Relaxed point defects in Sr5Ga6O14 (P21/c)

Each is one defect in a periodic cell, named by the atoms that it adds and removes. Nearby atoms may have rearranged, and its site needn't be the most stable one. Unless it was free, the lattice is the bulk crystal's, which may come from another functional.

One interstitial Ca atom (CaGa24O56Sr20, charge +2), loosely relaxed in r2SCAN:
101
Lattice="8.1556 -8.1909 -0.0253 -8.1556 -8.1909 0.0253 -7.7473 0 -10.861" pbc="T T T"
Sr -12.633 -10.264 -10.81
Sr -9.219 -11.627 -10.608
Sr -9.133 -3.335 -10.546
O -8.651 -14.076 -9.856
O -8.692 -5.874 -9.872
O -11.258 -11.793 -9.483
O -5 -14.182 -9.374
O -3.084 -11.52 -9.381
O -3.258 -8.401 -9.365
O -11.278 -8.262 -9.426
O -5.044 -5.929 -9.446
O -8.779 -9.783 -9.186
O -6.075 -8.788 -9.178
O -5.968 -0.62 -9.219
O -6.283 -11.527 -9.063
O -0.497 -9.66 -9.145
O -6.503 -3.417 -9.135
Ga -12.834 -7.667 -8.556
Ga -4.793 -7.52 -8.636
Ga -7.224 -10.053 -8.293
Ga -7.006 -1.839 -8.268
Ga -10.107 -8.915 -8.192
Ga -1.874 -8.885 -8.21
Ga -5.635 -4.705 -8.15
Ga -5.606 -12.991 -8.091
Ga -8.601 -6.069 -8.075
Ga -0.541 -5.952 -8.067
Ca -4.545 -10.123 -8.014
Ga -2.859 -3.609 -7.723
Ga -2.66 -11.921 -7.65
O -9.015 -7.706 -7.28
O -6.961 -5.654 -7.252
O -7.031 -13.765 -7.216
O -1.086 -7.537 -7.222
O -1.566 -4.751 -7.084
O -9.671 -4.947 -7.006
O -4.379 -12.262 -6.891
O -2.454 -10.168 -6.924
O -10.655 -10.134 -6.905
O -4.512 -7.901 -6.873
O -4.427 -4.213 -6.865
O -4.482 -15.846 -6.789
O -6.881 -10.078 -6.51
O 1.107 -10.014 -6.481
Sr -6.605 -7.535 -5.786
Sr 1.534 -7.489 -5.819
Sr -3.108 -6.219 -5.49
Sr -3.114 -14.429 -5.355
Sr -7.835 -4.193 -5.414
Sr 0.204 -4.178 -5.397
Sr -4.63 -2.06 -5.397
Sr -9.255 -8.956 -5.121
Sr -1.069 -8.953 -5.118
Sr -4.667 -10.335 -4.993
O -8.802 -6.463 -4.424
O -0.684 -6.406 -4.446
O -3.212 -0.453 -4.153
O -3.203 -8.655 -4.112
O -5.261 -6.271 -3.951
O 2.875 -6.294 -3.958
O -3.308 -4.066 -4.007
O -3.371 -12.265 -3.95
O 2.025 -11.631 -3.795
O -6.229 -11.726 -3.652
O -0.705 -10.883 -3.743
O -6.6 -8.914 -3.668
O 1.432 -8.867 -3.711
O -0.706 -2.609 -3.703
Ga -4.874 -4.624 -3.128
Ga -4.916 -12.878 -3.05
Ga 0.914 -10.46 -2.872
Ga -2.093 -11.639 -2.786
Ga -7.255 -10.438 -2.774
Ga -2.09 -3.436 -2.792
Ga -5.846 -7.513 -2.687
Ga 2.264 -7.54 -2.715
Ga -0.718 -14.557 -2.638
Ga -0.746 -6.341 -2.634
Ga 5.115 -8.693 -2.385
Ga -3.064 -8.705 -2.311
O -1.266 -12.976 -1.802
O -7.23 -6.712 -1.759
O 0.889 -6.741 -1.773
O -1.256 -4.75 -1.777
O -1.771 -15.753 -1.664
O -1.796 -7.543 -1.669
O -2.728 -10.385 -1.555
O -2.712 -2.176 -1.567
O 3.531 -8.139 -1.518
O -4.627 -8.113 -1.448
O -4.733 -4.561 -1.317
O 3.427 -4.625 -1.292
O 0.854 -10.509 -1.054
O 0.825 -2.273 -0.992
Sr 1.24 -4.818 -0.376
Sr 1.275 -13.031 -0.314
Sr 3.304 -10.343 -0.291
Sr -0.059 -8.253 -0.069
Sr -3.32 -6.206 -0.096
Sr 4.816 -6.214 -0.101
Sr -8.133 -8.194 0.006

One interstitial Ca atom (CaGa24O56Sr20), loosely relaxed in r2SCAN:
101
Lattice="8.1556 -8.1909 -0.0253 -8.1556 -8.1909 0.0253 -7.7473 0 -10.861" pbc="T T T"
Sr -3.048 -6.161 -10.859
Sr -12.518 -10.28 -10.779
Sr -4.488 -10.247 -10.754
Sr -7.771 -8.215 -10.77
Sr -11.128 -6.135 -10.811
Sr -8.958 -11.709 -10.381
Sr -9.109 -3.553 -10.34
O -6.524 -12.442 -10.012
Ca -6.747 -14.651 -9.876
O -8.986 -14.293 -9.773
O -8.695 -5.94 -9.78
O -11.179 -11.879 -9.455
O -3.062 -11.737 -9.464
O -3.203 -8.323 -9.408
O -11.232 -8.458 -9.349
O -5.136 -6.06 -9.341
O -0.528 -9.673 -9.154
O -14.193 -8.642 -9.189
O -5.997 -8.918 -9.136
O -6.458 -3.385 -9.101
O -4.71 -14.214 -9.042
O -8.548 -9.81 -8.974
Ga -4.76 -7.721 -8.51
Ga -12.677 -7.747 -8.394
Ga -7.016 -1.772 -8.289
Ga -5.787 -12.561 -8.238
Ga -1.957 -8.936 -8.207
Ga -9.96 -9.002 -8.119
Ga -5.691 -4.78 -8.104
Ga -6.871 -10.224 -8.023
Ga -8.736 -6.008 -7.965
Ga -0.768 -6.001 -7.99
Ga -2.944 -11.846 -7.663
Ga -2.906 -3.615 -7.678
O -7.118 -13.849 -7.515
O -7.083 -5.574 -7.168
O -1.232 -7.577 -7.149
O -9.342 -7.547 -7.126
O -1.636 -4.754 -6.967
O -9.738 -4.746 -7.035
O -2.492 -10.164 -6.912
O -4.478 -12.431 -6.794
O -10.626 -10.182 -6.844
O -4.493 -4.183 -6.839
O -4.53 -7.676 -6.716
O -4.503 -16.097 -6.631
O 1.053 -9.929 -6.5
O -7.128 -9.711 -6.222
Sr 1.514 -7.321 -5.874
Sr -7.824 -12.19 -5.553
Sr -6.616 -7.357 -5.617
Sr -3.106 -14.37 -5.481
Sr 0.197 -12.206 -5.481
Sr -4.606 -10.146 -5.473
Sr -3.083 -6.178 -5.421
Sr -4.627 -1.932 -5.441
Sr -1.122 -8.884 -5.127
Sr -9.227 -8.922 -5.044
O -0.656 -6.367 -4.414
O -8.755 -6.318 -4.337
O -3.238 -8.62 -4.063
O -3.214 -0.483 -4.1
O -3.195 -12.178 -3.972
O 2.933 -6.164 -3.967
O -3.142 -3.937 -4.02
O -6.012 -11.529 -3.867
O 1.587 -8.684 -3.875
O 2.057 -11.554 -3.727
O -0.628 -10.716 -3.685
O -5.292 -6.166 -3.742
O -0.578 -2.66 -3.706
O -6.818 -8.706 -3.465
Ga -4.673 -4.482 -3.182
Ga -4.789 -12.712 -3.149
Ga 1.014 -10.147 -2.976
Ga -7.097 -10.446 -2.858
Ga -2.035 -11.489 -2.732
Ga 2.317 -7.402 -2.728
Ga -1.959 -3.366 -2.705
Ga -0.791 -14.482 -2.567
Ga -0.73 -6.305 -2.596
Ga -5.902 -7.433 -2.494
Ga 5.02 -8.673 -2.347
Ga -3.066 -8.635 -2.262
O -1.18 -12.835 -1.774
O 0.903 -6.734 -1.755
O -1.968 -15.573 -1.697
O -1.163 -4.706 -1.704
O -1.805 -7.465 -1.615
O -2.67 -10.295 -1.465
O 3.462 -8.152 -1.488
O -7.35 -6.752 -1.464
O -2.421 -2.022 -1.454
Sr 1.295 -12.529 -1.409
O 3.426 -4.557 -1.368
O -4.468 -4.428 -1.381
O -4.626 -8.068 -1.347
O 0.944 -10.139 -1.174
O 1.005 -2.402 -1.069
Sr -0.432 -0.556 -0.458
Sr 1.307 -4.823 -0.366

One interstitial Ca atom (CaGa24O56Sr20, charge +1, atomic moments summing to 0.7 μB), loosely relaxed in r2SCAN:
101
Lattice="8.1556 -8.1909 -0.0253 -8.1556 -8.1909 0.0253 -7.7473 0 -10.861" pbc="T T T"
Sr -12.536 -10.305 -10.809
Sr -4.431 -10.206 -10.778
Sr -7.724 -8.176 -10.777
Sr -3.052 -6.154 -10.848
Sr -9.03 -11.658 -10.419
Sr -9.155 -3.572 -10.348
Ca -6.77 -14.653 -9.912
O -8.955 -14.222 -9.779
O -6.509 -12.222 -9.8
O -8.712 -5.937 -9.771
O -11.197 -11.893 -9.456
O -3.105 -11.741 -9.431
O -11.259 -8.476 -9.364
O -3.181 -8.3 -9.395
O -5.17 -6.087 -9.339
O -0.545 -9.707 -9.159
O -14.254 -8.605 -9.191
O -4.715 -14.255 -9.106
O -5.946 -8.974 -9.145
O -6.431 -3.378 -9.111
O -8.577 -9.766 -9.023
Ga -4.748 -7.728 -8.498
Ga -12.702 -7.791 -8.411
Ga -7.03 -1.787 -8.297
Ga -5.622 -12.762 -8.249
Ga -1.93 -8.911 -8.198
Ga -6.951 -10.176 -8.098
Ga -9.985 -8.985 -8.126
Ga -5.694 -4.782 -8.104
Ga -8.747 -5.996 -7.956
Ga -0.734 -5.963 -7.99
Ga -2.904 -3.62 -7.679
Ga -2.903 -11.789 -7.635
O -7.069 -13.842 -7.501
O -1.16 -7.561 -7.168
O -7.098 -5.552 -7.163
O -9.307 -7.563 -7.129
O -1.616 -12.952 -7.029
O -1.611 -4.734 -6.962
O -10.641 -10.175 -6.862
O -2.474 -10.123 -6.889
O -4.514 -12.322 -6.829
O -4.483 -4.204 -6.839
O -4.498 -16.078 -6.651
O -4.545 -7.686 -6.704
O 1.071 -9.945 -6.507
O -7.111 -9.813 -6.277
Sr 1.502 -7.381 -5.896
Sr -6.647 -7.358 -5.631
Sr -7.791 -12.268 -5.494
Sr -4.614 -10.11 -5.451
Sr -3.085 -14.415 -5.434
Sr 0.19 -12.208 -5.45
Sr -3.105 -6.155 -5.417
Sr -4.629 -1.951 -5.428
Sr -9.221 -8.976 -5.066
Sr -1.131 -8.854 -5.114
O -0.663 -6.351 -4.416
O -8.753 -6.347 -4.34
O -3.24 -8.598 -4.063
O -3.196 -0.46 -4.121
O -3.189 -12.213 -3.982
O 2.919 -6.163 -3.988
O -3.188 -3.914 -4.002
O -6 -11.526 -3.86
O 1.584 -8.698 -3.868
O -5.295 -6.178 -3.762
O 2.009 -11.586 -3.663
O -0.652 -10.686 -3.691
O -0.577 -2.682 -3.7
O -6.796 -8.718 -3.496
Ga -4.706 -4.504 -3.159
Ga -4.788 -12.722 -3.149
Ga 0.986 -10.15 -2.959
Ga -7.094 -10.448 -2.861
Ga -2.033 -11.503 -2.753
Ga 2.313 -7.399 -2.741
Ga -1.976 -3.366 -2.706
Ga -0.763 -14.472 -2.567
Ga -0.738 -6.309 -2.597
Ga -5.897 -7.438 -2.508
Ga 5.032 -8.643 -2.365
Ga -3.061 -8.656 -2.266
O -1.124 -12.814 -1.79
O 0.907 -6.711 -1.771
O -1.956 -15.553 -1.695
O -1.214 -4.724 -1.699
O -1.778 -7.507 -1.617
O -2.691 -10.326 -1.479
O 3.471 -8.131 -1.501
O -7.328 -6.74 -1.455
O -2.437 -2.009 -1.465
O -4.621 -8.077 -1.358
O 3.429 -4.559 -1.367
O -4.483 -4.463 -1.354
Sr 1.312 -12.49 -1.27
O 0.941 -10.127 -1.154
O 0.994 -2.403 -1.075
Sr -0.444 -0.578 -0.465
Sr 1.301 -4.811 -0.368
Sr -3.343 -6.193 0.008
